Relaxed point defects in Ti2Hf2C3 (C2/m)

Each is one defect in a periodic cell, named by the atoms that it adds and removes. Nearby atoms may have rearranged, and its site needn't be the most stable one. Unless it was free, the lattice is the bulk crystal's, which may come from another functional.

One interstitial H atom (C18HHf12Ti12), relaxed in r2SCAN with the lattice free:
43
Lattice="-4.3335 -4.7545 -5.5244 8.667 0 11.0488 -1.6888 9.509 10.9363" pbc="T T T"
C -2.39 -1.59 -1.375
Ti -1.411 -1.59 0.523
C -2.781 -0.01 1.302
Hf 1.022 -3.176 2.03
Hf 1.022 -0.004 2.03
Hf -4.14 1.563 1.971
Hf -1.867 -0.004 3.428
C -3.237 1.581 4.097
C 1.935 -3.17 4.156
C 1.935 -0.01 4.156
Ti 0.566 -1.59 4.935
Ti 0.566 1.579 4.933
Ti -4.606 3.164 4.887
C -0.844 3.164 5.465
Ti 2.923 -0.005 6.049
Ti -2.256 4.75 5.996
C 1.553 1.585 6.826
Hf 0.183 3.164 7.501
Hf 5.358 -1.59 7.553
Hf -2.727 6.318 8.898
Hf 2.466 1.578 8.952
C 1.098 3.164 9.621
Ti -0.278 4.75 10.398
Ti 4.899 -0.005 10.457
C -1.689 6.335 10.928
C 3.488 1.58 10.99
C 3.488 4.749 10.99
Ti 2.072 3.164 11.507
Ti 2.078 6.333 11.52
Ti 7.256 1.579 11.573
C 0.703 4.748 12.297
C 0.701 7.919 12.297
C 5.878 3.164 12.356
Hf 4.527 4.765 13.02
H 3.067 3.164 13.721
Hf 1.606 4.765 14.422
Hf 1.616 7.919 14.417
Hf 6.797 3.164 14.478
C 5.43 4.748 15.146
Ti 4.055 6.333 15.923
C 2.645 4.749 16.452
C 2.644 7.919 16.453
C 5.036 6.335 17.821
